Relaxed point defects in HgZnTe2 (I-42d)

Each is one defect in a periodic cell, named by the atoms that it adds and removes. Nearby atoms may have rearranged, and its site needn't be the most stable one. Unless it was free, the lattice is the bulk crystal's, which may come from another functional.

Zn in place of one Te atom (Hg12Te23Zn13, charge +1, atomic moments summing to 0.6 μB), relaxed in r2SCAN+rVV10:
48
Lattice="3.1559 -9.4676 -6.2562 3.1559 9.4676 -6.2562 9.4676 -3.1559 6.2562" pbc="T T T"
Hg 6.412 0.144 -12.229
Hg 6.256 -3.212 -9.4
Zn 9.585 -0.098 -9.308
Hg 5.966 3.411 -9.098
Te 7.844 -1.403 -7.889
Te 4.733 -4.982 -7.794
Te 4.679 1.353 -7.832
Zn 6.465 -6.261 -6.298
Hg 3.232 -3.137 -6.287
Hg 9.489 -3.121 -6.302
Zn 6.331 0.007 -6.274
Hg 9.468 3.102 -6.193
Zn 5.267 -8.086 -4.942
Te 14.017 -4.773 -4.717
Te 7.759 -4.7 -4.7
Te 11.203 -1.555 -4.724
Te 4.894 -1.546 -4.705
Te 7.717 1.551 -4.68
Te 4.893 4.734 -4.718
Hg 9.515 -6.298 -3.16
Zn 12.587 -3.196 -3.21
Zn 6.294 -3.139 -3.178
Zn 6.3 3.163 -3.161
Hg 3.093 -0.049 -3.105
Hg 9.478 -0.015 -3.099
Te 7.898 -8.014 -1.601
Te 4.775 -4.6 -1.579
Te 11.063 -4.581 -1.577
Te 7.878 -1.759 -1.588
Te 4.744 1.692 -1.597
Te 11.064 1.728 -1.589
Te 7.875 4.576 -1.598
Te 11.071 -10.932 -1.544
Te 1.502 -1.724 -1.542
Zn 9.473 -9.502 -0.063
Zn 3.115 -3.165 -0.081
Zn 9.467 3.141 -0.06
Zn 9.465 -3.173 -0.043
Hg 6.36 0.001 0.001
Hg 12.595 -0.012 0.041
Te 10.867 -7.852 1.47
Te 8.032 -4.718 1.536
Te 4.538 -1.569 1.494
Te 10.862 -1.606 1.55
Te 8.075 1.577 1.551
Zn 9.451 -6.295 3.093
Hg 6.312 -3.138 3.129
Zn 9.439 -0.046 3.116

Zn in place of one Te atom (Hg12Te23Zn13, charge -1, atomic moments summing to 0.6 μB), relaxed in r2SCAN+rVV10:
48
Lattice="3.1559 -9.4676 -6.2562 3.1559 9.4676 -6.2562 9.4676 -3.1559 6.2562" pbc="T T T"
Hg 6.224 -3.098 -9.432
Hg 7.325 1.935 -9.132
Zn 9.35 0.129 -9.047
Te 4.743 1.468 -7.862
Te 4.674 -4.847 -7.842
Te 7.834 -1.522 -7.696
Zn 6.338 -6.325 -6.464
Hg 3.161 3.219 -6.264
Hg 3.352 -9.062 -6.154
Zn 6.197 -0.01 -6.244
Hg 9.461 -3.249 -6.115
Zn 5.46 -8.144 -5.086
Te 14.074 -4.612 -4.785
Te 7.76 1.572 -4.77
Te 7.623 -4.824 -4.679
Te 4.835 -1.612 -4.687
Te 11.2 -1.592 -4.651
Te 4.891 4.814 -4.72
Zn 6.366 3.188 -3.265
Hg 9.444 -6.32 -3.101
Zn 6.206 -3.219 -3.105
Zn 12.637 -3.201 -3.098
Hg 3.069 -0.06 -3.107
Hg 9.423 -0.011 -3.099
Te 4.543 -4.637 -1.673
Te 4.779 1.757 -1.744
Te 10.983 -10.79 -1.605
Te 7.803 -1.754 -1.567
Te 1.417 -1.721 -1.603
Te 11.023 1.774 -1.612
Te 7.866 4.644 -1.635
Te 11.036 -4.6 -1.525
Te 7.926 -7.991 -1.4
Zn 3.091 -3.085 -0.116
Zn 9.495 3.258 -0.065
Hg 6.258 -6.104 -0.034
Zn 9.438 -3.137 -0.02
Hg 6.285 0.077 -0.014
Zn 9.538 -9.4 0.132
Hg 12.459 -6.425 0.162
Te 10.873 -1.54 1.526
Te 4.291 -1.287 1.524
Te 8.047 1.662 1.503
Te 7.994 -4.631 1.605
Te 11.042 -8.118 1.816
Zn 9.486 -6.367 2.984
Hg 6.172 -2.936 3.087
Zn 9.434 0.047 3.073

Zn in place of one Te atom (Hg12Te23Zn13, charge -3, atomic moments summing to 0.6 μB), relaxed in r2SCAN+rVV10:
48
Lattice="3.1559 -9.4676 -6.2562 3.1559 9.4676 -6.2562 9.4676 -3.1559 6.2562" pbc="T T T"
Hg 6.162 -3.057 -9.491
Hg 7.198 2.022 -9.258
Zn 9.324 0.156 -9.232
Te 4.714 -4.857 -7.865
Te 7.833 -1.479 -7.783
Te 4.642 1.458 -7.828
Zn 6.326 -6.337 -6.383
Zn 6.202 0.001 -6.301
Hg 9.491 -3.141 -6.159
Hg 3.348 -8.88 -5.766
Zn 5.628 -8.065 -4.991
Te 13.94 -4.646 -4.826
Te 7.771 1.581 -4.825
Te 4.863 4.811 -4.756
Te 7.691 -4.726 -4.726
Te 4.845 -1.566 -4.678
Te 11.241 -1.536 -4.657
Zn 6.354 3.186 -3.314
Hg 9.38 -6.326 -3.113
Zn 6.254 -3.175 -3.123
Zn 12.594 -3.225 -3.09
Hg 9.446 0.029 -3.12
Hg 3.079 -0.06 -3.009
Te 4.579 -4.588 -1.702
Te 4.807 1.796 -1.741
Te 10.975 -10.873 -1.571
Te 7.838 -1.721 -1.569
Te 11.027 1.791 -1.592
Te 7.837 4.62 -1.646
Te 11.013 -4.632 -1.52
Te 1.387 -1.654 -1.499
Te 7.9 -8.038 -1.44
Hg 6.274 -6.113 -0.112
Zn 3.119 -3.081 -0.147
Zn 9.386 3.193 -0.056
Zn 9.442 -3.144 -0.016
Hg 6.178 0.012 0.009
Hg 12.553 0.001 0.043
Zn 9.58 -9.37 0.079
Hg 12.535 -6.439 0.145
Te 7.981 1.595 1.517
Te 8.085 -4.751 1.56
Te 10.811 -1.571 1.602
Te 4.421 -1.519 1.573
Te 11.082 -8.113 1.801
Hg 6.289 -3.07 3.022
Zn 9.609 -6.37 3.059
Zn 9.364 0.027 3.146

Hg in place of one Te atom (Hg25Te47Zn24, charge +2), relaxed in r2SCAN+rVV10:
96
Lattice="-9.4676 -9.4676 -6.2562 9.4676 -9.4676 -6.2562 6.3118 -6.3118 12.5124" pbc="T T T"
Hg 1.804 -17.362 -10.944
Hg -0.29 -15.532 -9.096
Te 1.54 -20.379 -7.815
Te -4.731 -14.036 -7.822
Te 1.641 -14.049 -7.804
Zn -0.003 -12.634 -6.264
Zn 6.297 -12.646 -6.261
Hg 3.13 -9.479 -6.258
Hg -3.077 -9.47 -6.231
Hg 3.144 -15.81 -6.149
Te 4.887 -20.502 -4.701
Te 1.394 -17.383 -4.657
Te -1.415 -14.205 -4.699
Te 4.898 -14.198 -4.677
Te 1.408 -11.067 -4.698
Te -4.884 -11.042 -4.721
Te -1.369 -7.891 -4.69
Te 4.866 -7.885 -4.692
Te 7.706 -11.095 -4.625
Hg 3.155 -18.955 -3.108
Zn -0.023 -15.782 -3.111
Zn 6.311 -15.776 -3.116
Hg 9.491 -12.726 -3.126
Hg -3.136 -12.64 -3.101
Hg 3.148 -12.62 -3.114
Zn 0.012 -9.493 -3.117
Zn 6.26 -9.451 -3.141
Hg -3.07 -6.309 -3.14
Hg 3.135 -6.306 -3.105
Zn -6.116 -9.698 -2.912
Te 4.709 -23.461 -1.573
Te -1.593 -17.197 -1.558
Te 4.713 -17.18 -1.573
Te 1.569 -14.371 -1.571
Te -1.59 -10.871 -1.562
Te 4.731 -10.884 -1.558
Te 1.575 -8.072 -1.561
Te -4.735 -7.989 -1.567
Te -1.56 -4.554 -1.553
Te 7.878 -14.378 -1.534
Te 7.872 -8.104 -1.54
Hg 6.334 -18.833 0.004
Zn 3.135 -15.779 -0.001
Zn 9.494 -15.771 0.006
Hg 0.008 -12.616 -0.025
Hg 6.292 -12.625 0.015
Zn -3.167 -9.467 -0.009
Zn 3.141 -9.482 0.003
Zn 9.474 -9.491 0.046
Hg -0.017 -6.348 -0.009
Hg 6.281 -6.306 0.032
Zn 3.154 -3.193 0.014
Te 4.564 -20.472 1.512
Te -1.764 -14.19 1.528
Te 1.749 -4.776 1.548
Te 1.739 -17.367 1.558
Te 8.064 -17.318 1.587
Te 4.546 -14.202 1.564
Te 10.883 -14.183 1.572
Te 1.729 -11.055 1.573
Te 8.044 -11.06 1.574
Te -1.77 -7.891 1.565
Te 4.564 -7.912 1.566
Hg -0.005 -15.745 3.036
Zn 3.147 -18.924 3.133
Zn 9.474 -18.896 3.116
Hg 12.597 -15.791 3.104
Hg 6.292 -15.744 3.139
Zn -3.159 -12.634 3.082
Zn 3.155 -12.616 3.134
Zn 9.463 -12.621 3.144
Hg 6.311 -9.471 3.134
Hg 0.001 -9.446 3.098
Zn 3.16 -6.342 3.14
Te 4.743 -17.532 4.681
Te 11.047 -17.523 4.703
Te 1.586 -14.093 4.698
Te 7.89 -14.031 4.698
Te -1.635 -11.184 4.681
Te 4.734 -11.221 4.697
Te 11.037 -11.21 4.7
Te 1.572 -7.738 4.701
Te 4.723 -4.903 4.682
Zn 0.19 -12.385 6.021
Hg 3.17 -9.471 6.239
Zn 6.286 -6.326 6.249
Zn 6.336 -12.602 6.258
Zn 12.578 -12.624 6.278
Hg 9.455 -9.467 6.25
Hg 3.178 -3.178 6.275
Te 7.73 -11.027 7.838
Te 4.89 -7.892 7.831
Te 1.417 -11.063 7.854
Zn 6.321 -9.45 9.39
Te 7.947 -8.032 10.942
Hg 6.015 -6.566 12.251

Te in place of one Zn atom (Hg24Te49Zn23, charge +2), relaxed in r2SCAN+rVV10:
96
Lattice="-9.4676 -9.4676 -6.2562 9.4676 -9.4676 -6.2562 6.3118 -6.3118 12.5124" pbc="T T T"
Te 1.761 -17.368 -10.996
Hg 0.135 -15.645 -9.536
Te 1.74 -20.559 -8
Te -4.753 -14.019 -7.848
Te 1.592 -13.996 -7.813
Hg 3.274 -15.693 -6.361
Zn -6.32 -12.612 -6.272
Zn -0.009 -12.606 -6.251
Zn 6.313 -12.638 -6.276
Hg 3.155 -9.503 -6.255
Hg -3.242 -15.67 -6.164
Te 4.938 -20.52 -4.706
Te -1.409 -14.183 -4.678
Te 4.918 -14.172 -4.673
Te -4.874 -11.054 -4.719
Te 1.406 -11.046 -4.689
Te 7.726 -11.033 -4.734
Te -1.409 -7.892 -4.69
Te 4.878 -7.885 -4.712
Te 1.63 -17.218 -4.508
Hg 9.366 -12.745 -3.265
Zn 6.305 -15.797 -3.152
Zn 6.248 -9.525 -3.198
Zn -6.238 -9.417 -3.196
Hg -3.135 -6.286 -3.157
Zn -0.048 -15.726 -3.071
Hg -3.156 -12.596 -3.102
Hg 3.129 -12.625 -3.137
Zn 0.001 -9.461 -3.13
Hg 3.141 -6.323 -3.122
Hg 3.297 -19.072 -2.969
Te 7.748 -7.843 -1.767
Te 4.746 -23.493 -1.576
Te 7.888 -14.4 -1.564
Te -1.56 -10.878 -1.563
Te 4.713 -10.88 -1.576
Te -4.694 -8.057 -1.582
Te 1.575 -8.063 -1.566
Te -1.576 -4.567 -1.569
Te -1.545 -17.202 -1.521
Te 4.756 -17.171 -1.535
Te 1.575 -14.348 -1.541
Hg 6.206 -12.72 -0.091
Zn 3.178 -22.11 0
Hg 6.349 -18.93 -0.001
Zn -3.136 -15.776 0.017
Zn 3.131 -15.789 0.005
Zn 9.475 -15.815 -0.012
Hg -0.011 -12.611 0.029
Zn -3.117 -9.459 -0.006
Zn 3.128 -9.478 -0.005
Te 9.463 -9.474 0.003
Hg -0.016 -6.328 -0.027
Te 4.56 -20.483 1.533
Te 1.759 -4.761 1.526
Te 1.742 -17.357 1.574
Te 8.063 -17.353 1.566
Te -1.729 -14.209 1.573
Te 4.546 -14.232 1.586
Te 10.875 -14.249 1.582
Te 1.744 -11.043 1.568
Te -1.732 -7.89 1.568
Te 4.543 -7.891 1.555
Te 7.838 -11.198 1.767
Zn 3.167 -18.922 3.128
Zn 9.492 -18.915 3.114
Hg 0.006 -15.777 3.142
Hg 6.319 -15.793 3.129
Zn -3.125 -12.63 3.131
Zn 3.142 -12.625 3.122
Hg 0.007 -9.466 3.132
Zn 3.139 -6.314 3.137
Hg 12.657 -15.8 3.158
Zn 9.513 -12.709 3.188
Hg 6.159 -9.35 3.307
Te 4.737 -17.524 4.691
Te 11.056 -17.524 4.692
Te 7.879 -14.062 4.716
Te 1.584 -14.041 4.688
Te -1.572 -11.202 4.685
Te 4.69 -11.241 4.738
Te 11.028 -11.231 4.73
Te 1.587 -7.738 4.692
Te 4.765 -4.929 4.672
Hg -3.149 -15.779 6.209
Hg 3.177 -15.762 6.241
Zn 0.018 -12.605 6.225
Zn 6.318 -12.627 6.272
Hg 3.139 -9.457 6.3
Hg 9.471 -9.493 6.33
Hg 3.253 -3.294 6.375
Te 7.711 -11.056 7.841
Te 1.403 -11.049 7.823
Te 4.905 -7.884 7.815
Zn 6.304 -9.46 9.383
Te 7.888 -8.057 10.935

Te in place of one Hg atom (Hg23Te49Zn24, charge +2), relaxed in r2SCAN+rVV10:
96
Lattice="-9.4676 -9.4676 -6.2562 9.4676 -9.4676 -6.2562 6.3118 -6.3118 12.5124" pbc="T T T"
Te 1.791 -17.238 -10.872
Hg -0.127 -15.677 -9.257
Te 1.607 -20.342 -7.787
Te -4.717 -14.042 -7.825
Te 1.604 -14.034 -7.806
Zn 6.287 -12.674 -6.342
Zn -0.008 -12.628 -6.264
Te -9.461 -9.47 -6.258
Zn 0.012 -18.938 -6.231
Hg 3.169 -15.786 -6.233
Zn -6.237 -12.661 -6.196
Hg -3.112 -9.482 -6.239
Hg 3.109 -9.468 -6.244
Te 4.886 -20.5 -4.691
Te 1.418 -17.348 -4.69
Te -1.407 -14.196 -4.692
Te 4.909 -14.178 -4.694
Te -4.861 -11.051 -4.678
Te 1.401 -11.06 -4.69
Te -1.396 -7.892 -4.688
Te 4.871 -7.892 -4.693
Te 7.678 -11.165 -4.602
Hg 3.164 -18.901 -3.122
Zn 0.007 -15.767 -3.132
Zn 6.327 -15.764 -3.147
Hg -3.121 -12.636 -3.09
Hg 3.138 -12.621 -3.124
Zn -6.284 -9.52 -3.117
Zn 0.009 -9.469 -3.126
Zn 6.283 -9.41 -3.106
Hg -3.15 -6.338 -3.144
Hg 3.143 -6.319 -3.091
Hg 9.608 -12.731 -3.011
Te 4.626 -23.427 -1.663
Te -1.567 -17.187 -1.572
Te 4.745 -17.165 -1.575
Te 1.582 -14.368 -1.564
Te 7.877 -14.366 -1.55
Te -1.569 -10.874 -1.557
Te 4.748 -10.893 -1.577
Te 1.589 -8.078 -1.557
Te -4.743 -8.049 -1.572
Te -1.563 -4.601 -1.579
Te 7.874 -8.064 -1.525
Hg 6.317 -18.894 -0.01
Zn -3.147 -15.782 -0.019
Zn 3.168 -15.767 -0.003
Zn 9.465 -15.788 -0.005
Hg -6.275 -12.656 0.012
Hg 0.03 -12.605 -0.014
Hg 6.309 -12.613 0.026
Zn -3.16 -9.474 -0.013
Zn 3.186 -9.473 -0.001
Hg -0.006 -6.362 0
Hg 6.297 -6.307 0.057
Te 4.566 -20.483 1.544
Te -1.746 -14.184 1.535
Te 1.758 -4.773 1.539
Te 1.751 -17.363 1.55
Te 8.05 -17.34 1.564
Te 4.572 -14.197 1.565
Te 10.87 -14.19 1.556
Te 1.758 -11.04 1.559
Te 8.063 -11.045 1.571
Te -1.758 -7.9 1.56
Te 4.577 -7.91 1.58
Hg 12.537 -15.887 3.033
Hg 0.094 -15.657 3.03
Zn 3.159 -18.916 3.133
Zn 9.446 -18.939 3.095
Hg 6.307 -15.767 3.132
Zn -3.095 -12.565 3.083
Zn 3.177 -12.605 3.115
Zn 9.46 -12.628 3.14
Hg 6.328 -9.472 3.142
Hg 0.029 -9.446 3.095
Zn 3.162 -6.34 3.136
Te 4.743 -17.523 4.684
Te 11.005 -17.53 4.696
Te 1.629 -14.033 4.705
Te 7.884 -14.031 4.695
Te -1.573 -11.169 4.677
Te 4.746 -11.211 4.693
Te 11.049 -11.196 4.676
Te 1.577 -7.725 4.697
Te 4.737 -4.911 4.68
Zn 0.049 -12.561 6.169
Hg 3.146 -9.487 6.227
Hg 9.46 -9.459 6.248
Zn 6.309 -12.623 6.258
Zn 12.553 -12.581 6.307
Te 1.415 -11.053 7.823
Te 7.745 -11.051 7.823
Te 4.903 -7.902 7.792
Zn 6.269 -9.505 9.343
Te 8.014 -8.116 10.856

One Hg vacancy (Hg23Te48Zn24, charge -2), relaxed in r2SCAN+rVV10:
95
Lattice="-9.4676 -9.4676 -6.2562 9.4676 -9.4676 -6.2562 6.3118 -6.3118 12.5124" pbc="T T T"
Te 1.59 -17.576 -11.187
Hg 0.154 -15.904 -9.539
Te 1.562 -20.342 -7.884
Te 1.561 -14.062 -7.869
Te -4.76 -14.018 -7.831
Zn 0.012 -18.912 -6.314
Hg 3.169 -15.758 -6.274
Zn -0.002 -12.657 -6.282
Hg 3.211 -9.485 -6.264
Zn 6.362 -12.532 -6.189
Te 7.866 -10.834 -4.93
Te 4.892 -20.532 -4.684
Te 1.415 -17.346 -4.708
Te -1.435 -14.21 -4.706
Te 4.917 -14.184 -4.702
Te -4.94 -11.051 -4.716
Te 1.414 -11.057 -4.717
Te -1.433 -7.89 -4.701
Te 4.933 -7.884 -4.713
Hg 9.312 -12.491 -3.275
Hg -3.193 -12.609 -3.151
Zn 6.379 -9.565 -3.229
Zn -6.381 -9.372 -3.23
Hg 3.177 -6.331 -3.155
Hg 3.156 -18.932 -3.133
Zn -0.016 -15.784 -3.141
Zn 6.31 -15.77 -3.122
Hg 3.16 -12.631 -3.129
Zn -0.009 -9.476 -3.149
Hg -3.158 -6.286 -3.093
Te -1.583 -17.195 -1.556
Te 4.729 -17.189 -1.55
Te 1.557 -14.36 -1.566
Te 7.915 -14.334 -1.599
Te -1.583 -10.89 -1.567
Te 4.754 -10.878 -1.594
Te -4.758 -8.067 -1.588
Te 1.566 -8.054 -1.572
Te 7.9 -8.054 -1.634
Te -1.582 -4.541 -1.555
Te 4.945 -23.642 -1.353
Zn 3.246 -22.142 -0.097
Hg 6.32 -6.334 -0.071
Zn 3.057 -3.097 -0.106
Hg 6.297 -18.977 0.019
Zn 3.126 -15.782 0.004
Zn 9.48 -15.757 -0.019
Hg -0.048 -12.657 0.049
Hg 6.317 -12.629 -0.009
Hg 12.578 -12.591 -0.021
Zn -3.182 -9.476 -0.006
Zn 3.151 -9.488 -0.021
Hg 0.005 -6.273 0.014
Te 8.054 -17.346 1.544
Te 8.068 -11.029 1.541
Te 4.568 -7.888 1.541
Te 4.571 -20.555 1.577
Te 1.704 -17.332 1.591
Te -1.763 -14.227 1.616
Te 4.567 -14.204 1.565
Te 10.905 -14.217 1.584
Te 1.735 -11.052 1.561
Te -1.753 -7.892 1.557
Te 1.728 -4.686 1.572
Zn 3.143 -18.954 3.089
Zn 9.479 -18.924 3.124
Hg 6.321 -15.781 3.142
Zn 3.14 -12.64 3.147
Zn 9.482 -12.61 3.109
Hg 6.309 -9.473 3.124
Zn 3.138 -6.296 3.098
Zn -3.25 -12.679 3.206
Hg -0.026 -9.48 3.15
Hg -0.132 -15.927 3.277
Hg 12.735 -15.62 3.269
Te 4.721 -17.532 4.68
Te 11.082 -17.515 4.658
Te 1.535 -14.052 4.67
Te 7.908 -14.031 4.696
Te -1.581 -11.238 4.701
Te 4.722 -11.209 4.704
Te 11.062 -11.218 4.691
Te 1.587 -7.73 4.686
Te 4.719 -4.898 4.692
Hg 3.114 -15.781 6.244
Zn -0.062 -12.717 6.329
Zn 6.319 -12.622 6.263
Hg 3.161 -9.452 6.324
Hg 9.479 -9.483 6.27
Zn 6.289 -6.314 6.279
Te 1.387 -11.074 7.816
Te 7.717 -11.034 7.842
Te 4.891 -7.872 7.871
Zn 6.396 -9.407 9.459
Te 7.658 -7.91 11.163
